Relaxed surfaces of NiZnSb2F16 (P-1)

Miller indices refer to the conventional cell with roughly a = 5.0 Å, b = 5.0 Å, c = 10.8 Å, alpha = 102.8°, beta = 90.2°, gamma = 90.4°. A slab's termination, or an adsorbate's site, needn't be the most stable one. Unless it was free, the lattice is the bulk crystal's, which may come from another functional.

A (001) slab (16 F, 1 Ni, 2 Sb and 1 Zn atoms), relaxed in r2SCAN+rVV10:
20
Lattice="4.9975 0 0 -0.0211 5.0372 0 0 0 23.5126" pbc="T T F"
F 2.994 4.914 7.115
F 4.571 2.215 7.393
Sb 3.704 0.958 8.443
F 2.217 2.057 8.661
F 0.246 5.03 8.757
F 2.93 4.857 9.846
F 4.357 2.176 10.047
F 0.702 3.811 11.335
F 1.382 1.424 11.368
Ni 4.885 2.295 11.756
Zn 2.376 4.814 11.756
F 3.39 3.166 12.145
F 4.07 0.779 12.177
F 0.416 2.415 13.466
F 1.822 4.771 13.667
F 4.505 4.598 14.755
F 2.555 2.534 14.852
Sb 1.069 3.633 15.07
F 0.201 2.376 16.12
F 1.757 4.714 16.398

A (1-11) slab (64 F, 4 Ni, 8 Sb and 4 Zn atoms), relaxed in r2SCAN+rVV10:
80
Lattice="7.0808 0 0 1.5538 10.593 0 0 0 29.2675" pbc="T T F"
F 3.789 7.487 6.37
F 1.301 6.759 7.368
F 2.253 9.31 7.622
F 3.229 0.089 7.766
Sb 2.88 7.499 7.978
F 4.845 2.777 8.091
F 3.63 5.96 8.677
F 4.568 8.377 8.753
F 6.772 9.618 8.821
F 6.642 1.363 9.291
Ni 5.1 10.02 9.319
Zn 1.544 10.026 9.406
F 2.1 7.974 9.678
Sb 5.302 2.678 9.886
F 6.556 4.04 9.859
F 3.448 10.409 9.853
F 4.035 1.015 9.965
F 3.789 3.614 10.409
F 6.468 6.725 10.7
F 5.463 9.305 10.942
F 8.136 10.071 11.298
F 1.341 2.179 11.546
F 5.633 2.088 11.619
F 1.183 5.171 11.97
F 3.139 9.095 12.34
F 5.475 4.836 12.45
Sb 6.766 6.161 12.449
F 8.107 7.791 12.375
F 3.071 0.8 12.823
Zn 5.048 9.45 12.839
Ni 1.492 9.444 12.899
F 5.44 7.494 12.978
F 0.399 0.504 13.42
Sb 1.747 2.133 13.362
F 3.035 3.458 13.375
F 6.924 9.798 13.44
F 7.325 3.126 13.818
F 2.957 6.207 14.158
F 7.188 6.114 14.26
F 1.925 8.827 14.5
F 4.582 9.518 14.767
F 4.846 1.638 15.008
F 1.996 1.545 15.11
F 4.709 4.626 15.45
F 4.555 7.248 15.848
F 6.664 8.547 15.827
F 1.918 4.294 15.892
Sb 3.206 5.619 15.906
F 6.594 0.258 16.29
F 1.882 6.952 16.444
Zn 1.459 8.895 16.429
Ni 5.015 8.901 16.368
Sb 5.268 1.591 16.818
F 6.559 2.916 16.818
F 3.368 9.25 16.928
F 5.481 10.554 16.893
F 3.77 2.581 17.298
F 6.401 5.664 17.649
F 3.612 5.573 17.722
F 5.452 8.274 17.97
F 8.124 9.04 18.325
F 5.566 1.027 18.567
F 1.164 4.138 18.859
F 7.999 6.737 19.303
F 5.478 3.712 19.409
Sb 6.732 5.074 19.382
F 3.059 7.936 19.415
F 4.407 10.371 19.589
Ni 1.407 8.325 19.948
Zn 4.963 8.319 19.862
F 5.392 6.389 19.977
F 6.816 8.727 20.447
F 1.939 9.968 20.514
F 1.323 1.792 20.591
F 7.189 4.974 21.176
Sb 2.073 0.253 21.289
F 1.724 7.663 21.501
F 4.254 9.035 21.646
F 3.653 0.993 21.9
F 1.165 0.265 22.897

A (001) slab (32 F, 2 Ni, 4 Sb and 2 Zn atoms), relaxed in r2SCAN+rVV10 with the first 26 atoms held:
40
Lattice="4.9975 0 0 -0.0211 5.0372 0 0 0 33.9695" pbc="T T F"
F 0.7 3.813 11.335
F 1.389 1.429 11.395
Ni 4.885 2.295 11.756
Zn 2.376 4.814 11.756
F 3.383 3.162 12.118
F 4.072 0.778 12.177
F 0.382 2.426 13.475
F 1.829 4.763 13.664
F 2.578 2.498 14.768
F 4.549 4.587 14.823
Sb 1.114 3.606 15.071
F 0.261 2.34 16.13
F 1.884 4.67 16.373
F 2.777 2.216 17.597
F 4.399 4.546 17.839
Sb 3.547 3.279 18.898
F 0.111 2.299 19.147
F 2.083 4.388 19.202
F 2.831 2.123 20.305
F 4.279 4.46 20.495
F 0.609 1.071 21.792
F 1.277 3.724 21.852
Zn 2.284 2.072 22.213
Ni 4.773 4.591 22.213
F 3.292 0.42 22.575
F 3.96 3.073 22.634
F 2.983 4.916 7.116
F 4.573 2.208 7.386
Sb 3.705 0.956 8.442
F 2.225 2.063 8.669
F 0.242 5.018 8.749
F 2.929 4.859 9.846
F 4.382 2.163 10.041
F 0.278 4.722 23.929
F 1.731 2.027 24.123
F 4.418 1.867 25.221
F 2.435 4.823 25.301
Sb 0.977 0.893 25.528
F 0.087 4.678 26.584
F 1.677 1.97 26.854
